Relaxed structures: Cmcm NiB(010) on Fm-3m Cu(100)

4 cells of NiB(010) on 5 of Cu(100), with [001] along [01-3]; the film is strained by −3.0% and −4.6% in the plane and +3.6% along its normal. The learned potential PET-MAD placed the film on the substrate, for up to three pairs of terminations. DFT then relaxed up to 6 Å on each side of the interface, with the rest of the substrate held and the rest of the film rigid, and the same atoms of each slab alone.

The interface (24 B, 35 Cu and 24 Ni atoms), relaxed in r2SCAN+rVV10:
83
Lattice="2.5239 5.0479 0 -5.0479 2.5239 0 0 0 35.84" pbc="T T F"
Cu -2.524 2.523 6.875
Cu 0 2.523 6.875
Cu -2.524 5.047 6.875
Cu 0 5.047 6.875
Cu -2.524 7.57 6.875
Cu -1.263 1.261 8.593
Cu -3.787 3.784 8.593
Cu -1.263 3.784 8.593
Cu 1.261 3.784 8.593
Cu -1.263 6.308 8.593
Cu 0.001 0.001 10.371
Cu -2.523 2.525 10.371
Cu 0.001 2.525 10.371
Cu -2.523 5.049 10.371
Cu 0.001 5.049 10.371
Cu -1.262 1.262 12.125
Cu -3.786 3.786 12.125
Cu -1.262 3.786 12.125
Cu 1.262 3.786 12.125
Cu -1.262 6.31 12.125
Cu -2.523 2.536 13.91
Cu -0.018 2.53 13.876
Cu -2.524 5.048 13.893
Cu 0.018 5.042 13.876
Cu -2.524 7.56 13.91
Cu -3.83 3.845 15.63
Cu -1.218 6.25 15.63
Cu -1.262 1.262 15.672
Cu -1.214 3.809 15.687
Cu 1.214 3.763 15.687
Cu -2.583 2.607 17.265
Cu -2.464 7.488 17.265
Cu -2.524 5.048 17.397
Cu -0.178 2.469 17.65
Cu 0.179 5.103 17.65
Ni 1.345 3.278 19.397
Ni -1.344 4.294 19.397
Ni -0.017 0.565 19.48
Ni -2.506 1.959 19.48
B -0.535 2.49 19.905
B -3.223 3.831 19.948
B 0.536 5.082 19.905
B -1.824 6.265 19.948
B -1.262 1.262 21.005
B -3.785 2.524 21.026
B 0.001 3.786 20.985
B -2.523 5.048 21.007
Ni 0.628 1.896 21.625
Ni -1.883 3.155 21.636
Ni 1.883 4.418 21.636
Ni -0.627 5.676 21.625
Ni -1.262 1.262 23.158
Ni -3.785 2.524 23.159
Ni 0.001 3.786 23.156
Ni -2.523 5.048 23.156
B 0.63 1.896 23.758
B -1.892 3.156 23.752
B 1.891 4.417 23.752
B -0.631 5.677 23.758
B 0.001 0.631 24.8
B -2.523 1.893 24.8
B 1.263 3.155 24.8
B -1.261 4.417 24.8
Ni -0.634 2.526 25.382
Ni -3.158 3.788 25.382
Ni 0.628 5.049 25.382
Ni -1.896 6.311 25.382
Ni -0.004 0.632 26.912
Ni -2.528 1.894 26.912
Ni 1.258 3.156 26.912
Ni -1.266 4.418 26.912
B -0.63 2.525 27.533
B -3.154 3.787 27.533
B 0.632 5.049 27.533
B -1.892 6.31 27.533
B -1.261 1.262 28.606
B -3.785 2.524 28.606
B 0.001 3.786 28.606
B -2.523 5.048 28.606
Ni 0.634 1.894 29.058
Ni -1.89 3.156 29.058
Ni 1.896 4.418 29.058
Ni -0.628 5.68 29.058

The strained slab of Cmcm NiB(010) alone (24 B and 24 Ni atoms), relaxed in r2SCAN+rVV10:
48
Lattice="2.5239 5.0479 0 -5.0479 2.5239 0 0 0 23.04" pbc="T T F"
Ni 0.001 0.63 6.697
Ni -2.523 1.892 6.697
Ni 1.263 3.154 6.697
Ni -1.261 4.416 6.697
B -0.63 2.523 7.15
B -3.154 3.785 7.15
B 0.632 5.047 7.15
B -1.892 6.309 7.15
B -1.261 1.261 8.233
B -3.785 2.523 8.233
B 0.001 3.785 8.233
B -2.523 5.047 8.233
Ni 0.632 1.892 8.879
Ni -1.892 3.154 8.879
Ni 1.894 4.416 8.879
Ni -0.63 5.678 8.879
Ni -1.261 1.261 10.401
Ni -3.785 2.523 10.401
Ni 0.001 3.785 10.401
Ni -2.523 5.047 10.401
B 0.631 1.893 10.991
B -1.893 3.155 10.991
B 1.893 4.417 10.991
B -0.631 5.678 10.991
B 0.002 0.63 12.04
B -2.522 1.892 12.04
B 1.264 3.154 12.04
B -1.26 4.416 12.04
Ni -0.633 2.525 12.622
Ni -3.157 3.787 12.622
Ni 0.629 5.049 12.622
Ni -1.895 6.311 12.622
Ni -0.003 0.631 14.151
Ni -2.527 1.893 14.151
Ni 1.259 3.155 14.151
Ni -1.265 4.417 14.151
B -0.63 2.524 14.773
B -3.154 3.786 14.773
B 0.632 5.048 14.773
B -1.891 6.31 14.773
B -1.26 1.261 15.846
B -3.784 2.523 15.846
B 0.002 3.785 15.846
B -2.522 5.047 15.846
Ni 0.634 1.893 16.298
Ni -1.889 3.155 16.298
Ni 1.897 4.417 16.298
Ni -0.627 5.679 16.298
